Relaxed structures from a DFT study of O at the coincidence interface of Ru(0001) with two sheets of graphene

They can include metastable forms and reference structures, such as a clean host or a free molecule. Learned potentials proposed many of the starting structures, and made any amorphous part.

A periodic cell (C64ORu91), relaxed in r2SCAN+rVV10 with the first 45 atoms held:
156
Lattice="9.4387 2.3355 0 -6.7419 7.0064 0 -5.3935 1.557 21.6788" pbc="T T T"
C 0.652 2.34 15.32
C -6.762 7.011 15.32
C -4.403 7.597 15.32
C -5.752 7.985 15.275
C -1.706 1.754 15.358
C -3.054 2.145 15.386
C -0.696 2.728 15.373
C 3.01 2.925 15.358
C 1.661 3.314 15.373
C -3.391 3.509 15.397
C 5.372 3.507 15.397
C -4.739 3.899 15.386
C 4.023 3.898 15.386
C -5.076 5.262 15.358
C 3.686 5.261 15.397
C -6.424 5.65 15.373
C -4.065 6.236 15.373
C -8.11 7.398 15.373
C -3.393 8.57 15.373
C -1.033 4.089 15.487
C -2.381 4.481 15.474
C 1.326 4.673 15.488
C 2.339 5.649 15.474
C -2.72 5.847 15.488
C 2.005 7.013 15.487
C -2.046 8.182 15.487
C 0.319 8.764 15.488
C -1.033 9.153 15.474
C -0.021 5.062 15.56
C -0.358 6.428 15.624
C -1.71 6.819 15.56
C 0.657 7.403 15.56
Ru -3.054 1.765 18.671
Ru -7.096 4.091 18.667
Ru -4.411 4.089 18.671
Ru -1.71 4.089 18.667
Ru 1.001 4.087 18.668
Ru 3.694 4.088 18.671
Ru -8.449 6.44 18.668
Ru -5.756 6.429 18.675
Ru -3.065 6.421 18.668
Ru -0.358 6.428 18.653
Ru -7.097 8.766 18.675
Ru -4.402 8.759 18.675
Ru -1.707 8.768 18.667
Ru -0.365 0.213 1.16
Ru -1.71 2.549 1.157
Ru 6.378 2.55 1.154
Ru 0.984 2.55 1.159
Ru 3.681 2.552 1.158
Ru -3.06 4.883 1.153
Ru -0.363 4.884 1.16
Ru 2.334 4.883 1.156
Ru 5.031 4.884 1.153
Ru -4.408 7.219 1.155
Ru -1.711 7.221 1.157
Ru 0.985 7.217 1.159
Ru 3.683 7.217 1.152
Ru 0.98 1 3.284
Ru -3.058 3.33 3.28
Ru -0.362 3.335 3.291
Ru 2.327 3.336 3.289
Ru 5.027 3.331 3.285
Ru 7.722 3.335 3.287
Ru -4.411 5.668 3.28
Ru -1.712 5.669 3.282
Ru 0.983 5.663 3.289
Ru 3.68 5.665 3.283
Ru -3.062 8.01 3.281
Ru -0.363 8.005 3.285
Ru 2.327 8.002 3.28
Ru -1.714 2.559 5.426
Ru 0.98 2.56 5.426
Ru 3.675 2.566 5.423
Ru 6.372 2.561 5.414
Ru -3.071 4.885 5.391
Ru -0.37 4.894 5.426
Ru 2.328 4.896 5.425
Ru 5.036 4.888 5.404
Ru -7.122 7.228 5.406
Ru -4.405 7.233 5.391
Ru -1.716 7.243 5.399
Ru 0.977 7.228 5.423
Ru 3.669 7.239 5.388
Ru -1.712 1.008 7.542
Ru -3.059 3.344 7.538
Ru 5.014 3.35 7.538
Ru -4.418 5.679 7.502
Ru -1.745 5.695 7.504
Ru 3.701 5.69 7.506
Ru -5.77 7.992 7.512
Ru -3.07 8.026 7.527
Ru -0.374 8.005 7.54
Ru 2.317 8.011 7.531
Ru -0.367 3.341 7.572
Ru 2.321 3.35 7.573
Ru 0.972 5.676 7.575
Ru 0.972 2.382 9.629
Ru -1.745 2.559 9.615
Ru 3.695 2.556 9.61
Ru -5.759 4.896 9.561
Ru -3.07 4.917 9.584
Ru 5.025 4.887 9.613
Ru -0.549 5.01 9.609
Ru 2.485 5.01 9.611
Ru -7.138 7.226 9.619
Ru -4.426 7.244 9.555
Ru -1.729 7.262 9.58
Ru 0.968 7.254 9.6
Ru -0.373 9.568 9.553
O 0.965 4.148 10.378
C -3.712 3.018 11.833
C -4.045 4.386 11.806
C -5.427 4.762 11.822
C -5.738 6.138 11.794
C -3.362 6.72 11.834
C -4.715 7.138 11.797
C -0.339 9.631 11.798
C -2.013 1.283 11.868
C -2.326 2.647 11.914
C 5.04 3.026 11.868
C 4.693 4.397 11.923
C -3.008 5.341 11.872
C -7.09 6.527 11.862
C -2.346 7.686 11.905
C -7.4 7.904 11.942
C -2.721 9.074 11.925
C 1.334 7.862 12.038
C -0.002 8.262 12.029
C -1.01 7.29 12.132
C -5.057 8.498 12.123
C 0.343 1.877 12.221
C 2.69 2.459 12.247
C 3.348 4.775 12.247
C -1.67 4.96 12.233
C 3.011 6.13 12.18
C -1.333 3.603 12.293
C 1.672 6.519 12.343
C -0.673 5.936 12.392
C -0.007 3.21 12.532
C 2.366 3.801 12.514
C 0.671 5.56 12.597
C 1.01 4.187 12.664
Ru -4.407 2.541 20.713
Ru -1.71 2.544 20.709
Ru -5.756 4.875 20.707
Ru -3.059 4.875 20.705
Ru -0.36 4.878 20.703
Ru 2.337 4.877 20.709
Ru -9.8 7.213 20.705
Ru -7.104 7.213 20.708
Ru -4.405 7.209 20.705
Ru -1.707 7.21 20.702
Ru 0.986 7.211 20.701
Ru -5.752 9.549 20.709
Ru -3.055 9.547 20.708

A periodic cell (C64ORu91), relaxed in r2SCAN+rVV10 with the first 45 atoms held:
156
Lattice="9.4387 2.3355 0 -6.7419 7.0064 0 -5.3935 1.557 21.6788" pbc="T T T"
C 0.652 2.34 15.32
C -6.762 7.011 15.32
C -4.403 7.597 15.32
C -5.752 7.985 15.275
C -1.706 1.754 15.358
C -3.054 2.145 15.386
C -0.696 2.728 15.373
C 3.01 2.925 15.358
C 1.661 3.314 15.373
C -3.391 3.509 15.397
C 5.372 3.507 15.397
C -4.739 3.899 15.386
C 4.023 3.898 15.386
C -5.076 5.262 15.358
C 3.686 5.261 15.397
C -6.424 5.65 15.373
C -4.065 6.236 15.373
C -8.11 7.398 15.373
C -3.393 8.57 15.373
C -1.033 4.089 15.487
C -2.381 4.481 15.474
C 1.326 4.673 15.488
C 2.339 5.649 15.474
C -2.72 5.847 15.488
C 2.005 7.013 15.487
C -2.046 8.182 15.487
C 0.319 8.764 15.488
C -1.033 9.153 15.474
C -0.021 5.062 15.56
C -0.358 6.428 15.624
C -1.71 6.819 15.56
C 0.657 7.403 15.56
Ru -3.054 1.765 18.671
Ru -7.096 4.091 18.667
Ru -4.411 4.089 18.671
Ru -1.71 4.089 18.667
Ru 1.001 4.087 18.668
Ru 3.694 4.088 18.671
Ru -8.449 6.44 18.668
Ru -5.756 6.429 18.675
Ru -3.065 6.421 18.668
Ru -0.358 6.428 18.653
Ru -7.097 8.766 18.675
Ru -4.402 8.759 18.675
Ru -1.707 8.768 18.667
Ru -0.36 0.202 1.15
Ru 3.687 2.539 1.148
Ru 6.383 2.54 1.147
Ru -3.056 4.873 1.146
Ru 2.34 4.873 1.146
Ru 5.036 4.872 1.148
Ru 3.687 7.207 1.147
Ru -1.708 2.538 1.157
Ru 0.989 2.54 1.159
Ru -0.359 4.872 1.158
Ru -4.403 7.21 1.154
Ru -1.707 7.209 1.15
Ru 0.988 7.207 1.152
Ru 0.991 0.982 3.278
Ru -3.056 3.316 3.276
Ru -0.359 3.317 3.275
Ru 2.34 3.316 3.281
Ru 5.036 3.316 3.277
Ru 7.729 3.316 3.28
Ru -4.404 5.655 3.274
Ru -1.708 5.655 3.279
Ru 0.989 5.652 3.276
Ru 3.689 5.651 3.272
Ru -3.055 7.99 3.276
Ru -0.361 7.988 3.275
Ru 2.336 7.986 3.272
Ru -1.715 2.533 5.404
Ru 0.998 2.536 5.404
Ru 3.692 2.539 5.41
Ru 6.38 2.533 5.408
Ru -3.06 4.873 5.38
Ru -0.362 4.883 5.404
Ru 2.341 4.877 5.38
Ru 5.036 4.872 5.407
Ru -7.101 7.207 5.38
Ru -4.402 7.212 5.407
Ru -1.711 7.215 5.41
Ru 0.985 7.21 5.405
Ru 3.686 7.208 5.393
Ru -1.707 0.964 7.526
Ru -3.064 3.321 7.525
Ru -0.36 3.316 7.507
Ru 2.354 3.328 7.526
Ru 5.042 3.327 7.539
Ru -4.41 5.657 7.508
Ru -1.726 5.665 7.529
Ru 0.998 5.657 7.521
Ru 3.695 5.652 7.514
Ru -5.754 7.978 7.519
Ru -3.067 7.99 7.538
Ru -0.361 7.976 7.54
Ru 2.335 7.979 7.508
Ru -1.805 2.476 9.547
Ru 1.099 2.481 9.541
Ru -5.755 4.868 9.533
Ru -0.363 5.003 9.535
Ru 3.671 2.532 9.594
Ru -3.087 4.912 9.578
Ru 2.382 4.881 9.573
Ru 5.054 4.884 9.639
Ru -7.124 7.155 9.573
Ru -4.436 7.22 9.629
Ru -1.693 7.198 9.612
Ru 0.983 7.188 9.612
Ru -0.352 9.561 9.587
O -0.349 3.333 10.46
C -5.719 4.845 11.746
C 4.731 3.099 11.828
C -6.052 6.232 11.835
C -3.69 6.789 11.844
C -2.675 7.763 11.834
C -4.347 4.45 11.863
C 4.392 4.466 11.864
C -3.321 5.404 11.936
C 2.693 6.202 11.944
C -7.392 6.639 11.909
C -5.038 7.214 11.919
C -1.329 7.347 11.906
C 1.031 7.956 11.884
C -0.316 8.35 11.855
C -3.044 9.147 11.856
C -0.632 9.729 11.851
C -4.007 3.085 11.965
C 3.012 4.842 11.995
C 1.346 6.588 12.067
C -2.325 1.354 12.2
C 2.36 2.526 12.216
C -2.666 2.707 12.297
C 2.024 3.882 12.343
C -2.004 5.03 12.347
C -0.998 6.002 12.29
C -7.723 7.975 12.284
C -5.383 8.563 12.27
C 0.348 5.625 12.398
C 0.021 1.92 12.532
C -1.683 3.679 12.576
C 0.696 4.273 12.607
C -0.322 3.288 12.699
Ru -4.403 2.537 20.712
Ru -1.708 2.538 20.705
Ru -5.754 4.869 20.703
Ru -3.057 4.869 20.706
Ru -0.359 4.874 20.697
Ru 2.339 4.872 20.706
Ru -9.799 7.209 20.703
Ru -7.102 7.207 20.706
Ru -4.404 7.205 20.706
Ru -1.704 7.206 20.697
Ru 0.989 7.205 20.7
Ru -5.75 9.544 20.703
Ru -3.053 9.541 20.705

A slab (C64ORu91), relaxed in r2SCAN+rVV10 with the first 45 atoms held:
156
Lattice="9.4387 2.3355 0 -6.7419 7.0064 0 0 0 32.23" pbc="T T F"
C 0.99 0.979 9.718
C 2.339 0.591 9.763
C 3.349 1.564 9.815
C 0.652 2.34 9.763
C 9.419 2.34 9.763
C -0.696 2.728 9.815
C 8.071 2.727 9.815
C 3.01 2.925 9.8
C 1.661 3.314 9.815
C 5.372 3.507 9.839
C 4.023 3.898 9.829
C 7.733 4.089 9.8
C 6.385 4.48 9.829
C 3.686 5.261 9.839
C 6.048 5.844 9.839
C -4.065 6.236 9.815
C 4.7 6.234 9.829
C 4.363 7.597 9.8
C 3.015 7.985 9.815
C 4.696 1.176 9.93
C 7.061 1.758 9.931
C 5.709 2.147 9.916
C -1.033 4.089 9.93
C -2.381 4.481 9.916
C 1.326 4.673 9.931
C 2.339 5.649 9.916
C -2.72 5.847 9.931
C 2.005 7.013 9.93
C -0.021 5.062 10.002
C -1.71 6.819 10.002
C 0.657 7.403 10.002
C -0.358 6.428 10.066
Ru -0.355 1.76 13.117
Ru 2.34 1.753 13.117
Ru 5.035 1.762 13.11
Ru -1.71 4.089 13.11
Ru 1.001 4.087 13.111
Ru 3.694 4.088 13.114
Ru 6.385 4.1 13.114
Ru -5.756 6.429 13.117
Ru -3.065 6.421 13.111
Ru -0.358 6.428 13.096
Ru 2.343 6.426 13.11
Ru 5.028 6.424 13.114
Ru 0.99 8.775 13.111
C 0.027 0.009 6.478
C 2.387 0.593 6.479
C 4.746 1.177 6.508
C -0.31 1.372 6.477
C -1.658 1.761 6.488
C 7.106 1.761 6.507
C 2.049 1.956 6.478
C 0.701 2.345 6.479
C 4.409 2.54 6.497
C 3.061 2.929 6.489
C -1.995 3.123 6.498
C 6.769 3.123 6.497
C -3.344 3.513 6.499
C 5.421 3.513 6.498
C 0.364 3.707 6.499
C -0.984 4.096 6.509
C 2.724 4.291 6.497
C 1.376 4.68 6.508
C -3.681 4.875 6.498
C 5.083 4.875 6.496
C -5.029 5.264 6.488
C 3.735 5.264 6.498
C -1.321 5.459 6.522
C -2.67 5.848 6.509
C 1.038 6.043 6.521
C -0.31 6.432 6.528
C -5.367 6.627 6.477
C 3.398 6.627 6.497
C 2.05 7.016 6.507
C -3.007 7.211 6.5
C -0.647 7.795 6.521
C 1.712 8.378 6.498
Ru -4.402 7.203 15.147
Ru -1.708 2.538 15.159
Ru 0.993 2.535 15.157
Ru 3.689 2.534 15.159
Ru 6.385 2.537 15.157
Ru 9.08 2.534 15.157
Ru -3.055 4.87 15.157
Ru -0.357 4.872 15.15
Ru 2.341 4.87 15.156
Ru 5.036 4.869 15.163
Ru -1.706 7.204 15.152
Ru 0.989 7.205 15.15
Ru 3.686 7.205 15.16
Ru -0.359 1.757 17.284
Ru 2.338 1.755 17.295
Ru 5.036 1.755 17.282
Ru -1.705 4.095 17.289
Ru 0.99 4.092 17.286
Ru 3.684 4.091 17.292
Ru 6.384 4.091 17.29
Ru -5.752 6.427 17.295
Ru -3.055 6.427 17.294
Ru -0.359 6.426 17.284
Ru 2.336 6.428 17.287
Ru 5.035 6.427 17.285
Ru 0.991 8.76 17.289
Ru -1.706 2.535 19.42
Ru 0.989 2.535 19.425
Ru 3.687 2.534 19.426
Ru 6.384 2.532 19.421
Ru 9.079 2.533 19.425
Ru -3.055 4.868 19.426
Ru -0.357 4.871 19.423
Ru 2.336 4.869 19.423
Ru 5.034 4.869 19.421
Ru -4.403 7.204 19.412
Ru -1.704 7.204 19.426
Ru 0.99 7.203 19.423
Ru 3.685 7.202 19.426
Ru -0.358 1.757 21.545
Ru 5.035 1.755 21.545
Ru 5.034 6.427 21.545
Ru 2.337 1.756 21.559
Ru -1.71 4.094 21.563
Ru 0.988 4.088 21.566
Ru 3.685 4.088 21.563
Ru 6.384 4.092 21.552
Ru -5.752 6.425 21.558
Ru -3.054 6.428 21.558
Ru -0.361 6.43 21.565
Ru 2.341 6.427 21.565
Ru 0.993 8.764 21.562
Ru -4.402 7.205 23.64
Ru -1.715 2.539 23.682
Ru 0.998 2.529 23.708
Ru 3.677 2.535 23.702
Ru 6.392 2.539 23.682
Ru 9.086 2.526 23.701
Ru -3.05 4.88 23.702
Ru -0.355 4.872 23.686
Ru 2.335 4.871 23.686
Ru 5.035 4.86 23.682
Ru -1.716 7.202 23.708
Ru 0.991 7.202 23.686
Ru 3.688 7.215 23.708
Ru -0.419 1.782 25.722
Ru 5.087 1.797 25.722
Ru -1.703 4.121 25.739
Ru 0.994 4.062 25.739
Ru 3.662 4.081 25.739
Ru 6.383 4.092 25.732
Ru -0.387 6.438 25.739
Ru 2.363 6.447 25.739
Ru 5.043 6.363 25.722
Ru 1.013 8.747 25.739
Ru 2.336 1.849 25.797
Ru -5.832 6.379 25.798
Ru -2.973 6.385 25.798
O -4.404 7.206 26.898

A slab (C64ORu91), relaxed in r2SCAN+rVV10 with the first 45 atoms held:
156
Lattice="9.4387 2.3355 0 -6.7419 7.0064 0 0 0 32.23" pbc="T T F"
C 0.99 0.979 9.718
C 2.339 0.591 9.763
C 3.349 1.564 9.815
C 0.652 2.34 9.763
C 9.419 2.34 9.763
C -0.696 2.728 9.815
C 8.071 2.727 9.815
C 3.01 2.925 9.8
C 1.661 3.314 9.815
C 5.372 3.507 9.839
C 4.023 3.898 9.829
C 7.733 4.089 9.8
C 6.385 4.48 9.829
C 3.686 5.261 9.839
C 6.048 5.844 9.839
C -4.065 6.236 9.815
C 4.7 6.234 9.829
C 4.363 7.597 9.8
C 3.015 7.985 9.815
C 4.696 1.176 9.93
C 7.061 1.758 9.931
C 5.709 2.147 9.916
C -1.033 4.089 9.93
C -2.381 4.481 9.916
C 1.326 4.673 9.931
C 2.339 5.649 9.916
C -2.72 5.847 9.931
C 2.005 7.013 9.93
C -0.021 5.062 10.002
C -1.71 6.819 10.002
C 0.657 7.403 10.002
C -0.358 6.428 10.066
Ru -0.355 1.76 13.117
Ru 2.34 1.753 13.117
Ru 5.035 1.762 13.11
Ru -1.71 4.089 13.11
Ru 1.001 4.087 13.111
Ru 3.694 4.088 13.114
Ru 6.385 4.1 13.114
Ru -5.756 6.429 13.117
Ru -3.065 6.421 13.111
Ru -0.358 6.428 13.096
Ru 2.343 6.426 13.11
Ru 5.028 6.424 13.114
Ru 0.99 8.775 13.111
C -0.261 1.375 6.472
C -1.609 1.764 6.484
C 2.099 1.959 6.474
C 0.75 2.348 6.474
C 4.458 2.543 6.494
C 3.11 2.932 6.484
C -1.946 3.127 6.494
C 6.818 3.127 6.492
C -3.295 3.516 6.495
C 5.47 3.516 6.494
C 0.413 3.711 6.494
C -0.935 4.1 6.504
C 2.773 4.295 6.492
C 1.425 4.684 6.502
C -3.632 4.878 6.495
C 5.132 4.878 6.491
C -4.98 5.268 6.484
C 3.784 5.268 6.493
C -1.272 5.462 6.518
C -2.621 5.851 6.506
C 1.088 6.046 6.514
C -0.261 6.435 6.523
C -5.317 6.63 6.473
C 3.447 6.63 6.491
C -6.666 7.019 6.473
C 2.099 7.019 6.501
C -2.958 7.214 6.497
C -4.306 7.603 6.476
C -0.598 7.798 6.517
C -1.947 8.187 6.505
C 1.762 8.382 6.492
C 0.413 8.771 6.503
Ru -1.705 7.205 15.149
Ru -1.707 2.537 15.156
Ru 0.993 2.536 15.157
Ru 3.691 2.534 15.158
Ru 6.384 2.536 15.156
Ru 9.079 2.535 15.156
Ru -3.055 4.869 15.158
Ru -0.357 4.872 15.152
Ru 2.341 4.87 15.154
Ru 5.036 4.87 15.162
Ru -4.402 7.204 15.156
Ru 0.989 7.206 15.152
Ru 3.686 7.204 15.158
Ru -0.359 1.756 17.288
Ru 2.338 1.755 17.288
Ru 5.036 1.755 17.29
Ru -1.706 4.091 17.286
Ru 0.991 4.093 17.285
Ru 3.687 4.091 17.292
Ru 6.383 4.09 17.292
Ru -5.752 6.427 17.291
Ru -3.054 6.428 17.287
Ru -0.36 6.428 17.283
Ru 2.338 6.426 17.287
Ru 5.035 6.428 17.289
Ru 0.99 8.761 17.286
Ru -1.709 2.533 19.422
Ru 0.991 2.534 19.421
Ru 3.69 2.535 19.424
Ru 6.381 2.535 19.424
Ru 9.08 2.533 19.423
Ru -3.055 4.868 19.422
Ru -0.359 4.869 19.419
Ru 2.341 4.867 19.422
Ru 5.035 4.865 19.425
Ru -4.403 7.205 19.423
Ru -1.706 7.207 19.422
Ru 0.989 7.204 19.422
Ru 3.686 7.204 19.424
Ru -0.358 1.756 21.553
Ru 2.338 1.758 21.553
Ru 5.036 1.754 21.575
Ru -1.71 4.095 21.553
Ru 0.989 4.088 21.553
Ru 3.685 4.092 21.575
Ru 6.385 4.093 21.575
Ru -5.752 6.427 21.559
Ru -3.055 6.427 21.554
Ru -0.355 6.428 21.552
Ru 2.339 6.427 21.554
Ru 5.036 6.427 21.554
Ru 0.989 8.762 21.553
Ru -1.698 2.542 23.672
Ru 0.992 2.537 23.692
Ru 3.682 2.53 23.695
Ru 6.391 2.533 23.695
Ru 9.077 2.538 23.686
Ru -3.053 4.869 23.692
Ru -0.357 4.87 23.69
Ru 2.329 4.873 23.672
Ru 5.035 4.878 23.695
Ru -4.398 7.208 23.686
Ru -1.703 7.195 23.672
Ru 0.989 7.205 23.692
Ru 3.687 7.2 23.686
Ru 2.282 1.727 25.735
Ru -0.371 1.759 25.726
Ru -1.707 4.082 25.728
Ru 1 4.098 25.728
Ru -5.751 6.428 25.731
Ru -3.047 6.437 25.726
Ru -0.367 6.433 25.728
Ru 2.341 6.418 25.727
Ru 5.038 6.491 25.734
Ru 1.045 8.729 25.735
Ru 5.047 1.799 25.799
Ru 3.717 4.061 25.8
Ru 6.344 4.083 25.8
O 5.035 3.315 27.142

A slab (C64ORu91), relaxed in r2SCAN+rVV10 with the first 45 atoms held:
156
Lattice="9.4387 2.3355 0 -6.7419 7.0064 0 0 0 32.23" pbc="T T F"
C 0.99 0.979 9.718
C 2.339 0.591 9.763
C 3.349 1.564 9.815
C 0.652 2.34 9.763
C 9.419 2.34 9.763
C -0.696 2.728 9.815
C 8.071 2.727 9.815
C 3.01 2.925 9.8
C 1.661 3.314 9.815
C 5.372 3.507 9.839
C 4.023 3.898 9.829
C 7.733 4.089 9.8
C 6.385 4.48 9.829
C 3.686 5.261 9.839
C 6.048 5.844 9.839
C -4.065 6.236 9.815
C 4.7 6.234 9.829
C 4.363 7.597 9.8
C 3.015 7.985 9.815
C 4.696 1.176 9.93
C 7.061 1.758 9.931
C 5.709 2.147 9.916
C -1.033 4.089 9.93
C -2.381 4.481 9.916
C 1.326 4.673 9.931
C 2.339 5.649 9.916
C -2.72 5.847 9.931
C 2.005 7.013 9.93
C -0.021 5.062 10.002
C -1.71 6.819 10.002
C 0.657 7.403 10.002
C -0.358 6.428 10.066
Ru -0.355 1.76 13.117
Ru 2.34 1.753 13.117
Ru 5.035 1.762 13.11
Ru -1.71 4.089 13.11
Ru 1.001 4.087 13.111
Ru 3.694 4.088 13.114
Ru 6.385 4.1 13.114
Ru -5.756 6.429 13.117
Ru -3.065 6.421 13.111
Ru -0.358 6.428 13.096
Ru 2.343 6.426 13.11
Ru 5.028 6.424 13.114
Ru 0.99 8.775 13.111
O 2.485 2.386 4.848
C 1.94 1.863 6.087
C 3.012 2.894 6.102
C 0.587 2.284 6.369
C 4.361 2.471 6.394
C 0.279 3.634 6.429
C 2.641 4.259 6.394
C 1.303 4.62 6.441
C -3.095 7.141 6.429
C -4.433 7.501 6.369
C -2.071 8.127 6.441
C -0.395 1.311 6.5
C 5.344 3.444 6.526
C -1.066 4.03 6.53
C 5.006 4.813 6.536
C 3.651 5.204 6.526
C -1.401 5.395 6.546
C -2.752 5.781 6.53
C 0.96 5.979 6.545
C -5.443 6.557 6.5
C -0.726 7.731 6.545
C 2.64 9.283 6.514
C -2.075 3.057 6.558
C 6.691 3.056 6.579
C 7.697 4.034 6.567
C -3.762 4.81 6.558
C 6.009 5.778 6.567
C -0.391 6.366 6.554
C 3.316 6.564 6.579
C 1.97 6.951 6.571
C 4.331 7.532 6.568
C 1.638 8.319 6.567
C 0.283 8.704 6.571
Ru -1.706 2.537 15.158
Ru 0.993 2.536 15.156
Ru 3.69 2.534 15.158
Ru 6.384 2.536 15.156
Ru 9.079 2.535 15.156
Ru -3.055 4.869 15.156
Ru -0.357 4.872 15.151
Ru 2.341 4.87 15.156
Ru 5.036 4.87 15.163
Ru -4.402 7.203 15.156
Ru -1.705 7.205 15.151
Ru 0.989 7.205 15.151
Ru 3.686 7.204 15.158
Ru -0.358 1.757 17.289
Ru 2.339 1.756 17.288
Ru 5.036 1.754 17.287
Ru -1.706 4.093 17.287
Ru 0.989 4.093 17.287
Ru 3.686 4.091 17.29
Ru 6.384 4.091 17.29
Ru -5.752 6.427 17.289
Ru -3.054 6.427 17.287
Ru -0.358 6.427 17.284
Ru 2.337 6.427 17.287
Ru 5.035 6.428 17.29
Ru 0.989 8.761 17.287
Ru -1.707 2.534 19.422
Ru 0.99 2.534 19.421
Ru 3.687 2.533 19.422
Ru 6.384 2.533 19.422
Ru 9.08 2.533 19.421
Ru -3.055 4.869 19.422
Ru -0.358 4.869 19.422
Ru 2.338 4.869 19.422
Ru 5.035 4.869 19.423
Ru -4.403 7.204 19.421
Ru -1.706 7.204 19.422
Ru 0.99 7.204 19.422
Ru 3.686 7.204 19.422
Ru -0.358 1.756 21.559
Ru 2.338 1.756 21.559
Ru 5.035 1.756 21.559
Ru -1.706 4.092 21.559
Ru 0.99 4.091 21.559
Ru 3.687 4.091 21.559
Ru 6.384 4.092 21.559
Ru -5.752 6.427 21.559
Ru -3.055 6.427 21.559
Ru -0.358 6.427 21.559
Ru 2.338 6.427 21.559
Ru 5.035 6.427 21.559
Ru 0.99 8.762 21.559
Ru -1.705 2.535 23.689
Ru 0.991 2.535 23.689
Ru 3.688 2.535 23.689
Ru 6.385 2.534 23.689
Ru 9.082 2.535 23.689
Ru -3.054 4.87 23.689
Ru -0.357 4.87 23.69
Ru 2.34 4.87 23.689
Ru 5.036 4.87 23.689
Ru -4.402 7.205 23.689
Ru -1.705 7.205 23.69
Ru 0.991 7.205 23.69
Ru 3.688 7.206 23.689
Ru -0.358 1.757 25.734
Ru 2.339 1.757 25.734
Ru 5.036 1.757 25.734
Ru -1.706 4.093 25.734
Ru 0.991 4.093 25.734
Ru 3.688 4.093 25.734
Ru 6.384 4.093 25.734
Ru -5.751 6.428 25.734
Ru -3.054 6.428 25.734
Ru -0.358 6.428 25.734
Ru 2.339 6.428 25.734
Ru 5.036 6.428 25.734
Ru 0.991 8.764 25.734

A slab (C64ORu91), relaxed in r2SCAN+rVV10 with the first 45 atoms held:
156
Lattice="9.4387 2.3355 0 -6.7419 7.0064 0 0 0 32.23" pbc="T T F"
C 0.99 0.979 9.718
C 2.339 0.591 9.763
C 3.349 1.564 9.815
C 0.652 2.34 9.763
C 9.419 2.34 9.763
C -0.696 2.728 9.815
C 8.071 2.727 9.815
C 3.01 2.925 9.8
C 1.661 3.314 9.815
C 5.372 3.507 9.839
C 4.023 3.898 9.829
C 7.733 4.089 9.8
C 6.385 4.48 9.829
C 3.686 5.261 9.839
C 6.048 5.844 9.839
C -4.065 6.236 9.815
C 4.7 6.234 9.829
C 4.363 7.597 9.8
C 3.015 7.985 9.815
C 4.696 1.176 9.93
C 7.061 1.758 9.931
C 5.709 2.147 9.916
C -1.033 4.089 9.93
C -2.381 4.481 9.916
C 1.326 4.673 9.931
C 2.339 5.649 9.916
C -2.72 5.847 9.931
C 2.005 7.013 9.93
C -0.021 5.062 10.002
C -1.71 6.819 10.002
C 0.657 7.403 10.002
C -0.358 6.428 10.066
Ru -0.355 1.76 13.117
Ru 2.34 1.753 13.117
Ru 5.035 1.762 13.11
Ru -1.71 4.089 13.11
Ru 1.001 4.087 13.111
Ru 3.694 4.088 13.114
Ru 6.385 4.1 13.114
Ru -5.756 6.429 13.117
Ru -3.065 6.421 13.111
Ru -0.358 6.428 13.096
Ru 2.343 6.426 13.11
Ru 5.028 6.424 13.114
Ru 0.99 8.775 13.111
O 1.272 5.313 4.852
C 1.46 4.579 6.09
C 1.102 6.021 6.108
C 0.42 3.618 6.373
C -0.904 4.025 6.429
C 2.829 4.213 6.371
C 3.811 5.191 6.419
C -1.245 5.405 6.444
C -0.264 6.383 6.408
C 3.469 6.572 6.42
C 2.145 6.98 6.387
C -1.582 1.697 6.547
C 2.126 1.889 6.507
C 0.772 2.279 6.492
C 3.142 2.867 6.504
C -1.92 3.058 6.518
C -3.268 3.45 6.525
C -3.605 4.811 6.524
C 5.16 4.81 6.517
C -4.953 5.204 6.51
C -2.595 5.787 6.531
C -5.291 6.564 6.536
C -4.281 7.544 6.546
C -0.577 7.73 6.543
C 1.794 8.317 6.517
C 0.439 8.708 6.543
C -0.237 1.307 6.551
C 4.487 2.477 6.577
C 6.846 3.053 6.566
C 5.495 3.449 6.56
C -6.635 6.954 6.553
C -2.931 7.148 6.563
C -1.923 8.12 6.59
Ru -1.706 2.537 15.158
Ru 0.993 2.536 15.156
Ru 3.69 2.534 15.158
Ru 6.384 2.536 15.156
Ru 9.079 2.535 15.156
Ru -3.055 4.869 15.156
Ru -0.357 4.872 15.15
Ru 2.341 4.87 15.156
Ru 5.036 4.87 15.162
Ru -4.402 7.204 15.156
Ru -1.705 7.205 15.15
Ru 0.989 7.205 15.15
Ru 3.686 7.204 15.158
Ru -0.358 1.757 17.289
Ru 2.339 1.756 17.289
Ru 5.036 1.754 17.287
Ru -1.706 4.093 17.287
Ru 0.989 4.093 17.287
Ru 3.686 4.091 17.29
Ru 6.384 4.091 17.29
Ru -5.752 6.427 17.289
Ru -3.054 6.427 17.287
Ru -0.358 6.427 17.284
Ru 2.337 6.427 17.287
Ru 5.035 6.428 17.29
Ru 0.989 8.761 17.287
Ru -1.707 2.534 19.422
Ru 0.99 2.534 19.421
Ru 3.687 2.533 19.422
Ru 6.384 2.533 19.422
Ru 9.08 2.533 19.421
Ru -3.055 4.869 19.422
Ru -0.358 4.869 19.422
Ru 2.338 4.869 19.422
Ru 5.035 4.869 19.423
Ru -4.403 7.204 19.421
Ru -1.706 7.204 19.422
Ru 0.99 7.204 19.422
Ru 3.686 7.204 19.422
Ru -0.358 1.756 21.559
Ru 2.338 1.756 21.559
Ru 5.035 1.756 21.559
Ru -1.706 4.092 21.559
Ru 0.99 4.092 21.559
Ru 3.687 4.091 21.559
Ru 6.384 4.092 21.559
Ru -5.752 6.427 21.559
Ru -3.055 6.427 21.559
Ru -0.358 6.427 21.559
Ru 2.338 6.427 21.559
Ru 5.035 6.427 21.559
Ru 0.99 8.763 21.559
Ru -1.705 2.535 23.69
Ru 0.991 2.535 23.69
Ru 3.688 2.535 23.69
Ru 6.385 2.535 23.69
Ru 9.082 2.535 23.69
Ru -3.054 4.87 23.69
Ru -0.357 4.87 23.69
Ru 2.34 4.87 23.69
Ru 5.036 4.87 23.689
Ru -4.402 7.206 23.69
Ru -1.705 7.205 23.69
Ru 0.991 7.206 23.69
Ru 3.688 7.206 23.69
Ru -0.358 1.758 25.734
Ru 2.339 1.757 25.734
Ru 5.036 1.758 25.734
Ru -1.706 4.093 25.734
Ru 0.991 4.093 25.734
Ru 3.688 4.093 25.734
Ru 6.384 4.093 25.734
Ru -5.751 6.428 25.734
Ru -3.054 6.428 25.734
Ru -0.358 6.428 25.734
Ru 2.339 6.428 25.734
Ru 5.036 6.428 25.734
Ru 0.991 8.764 25.734
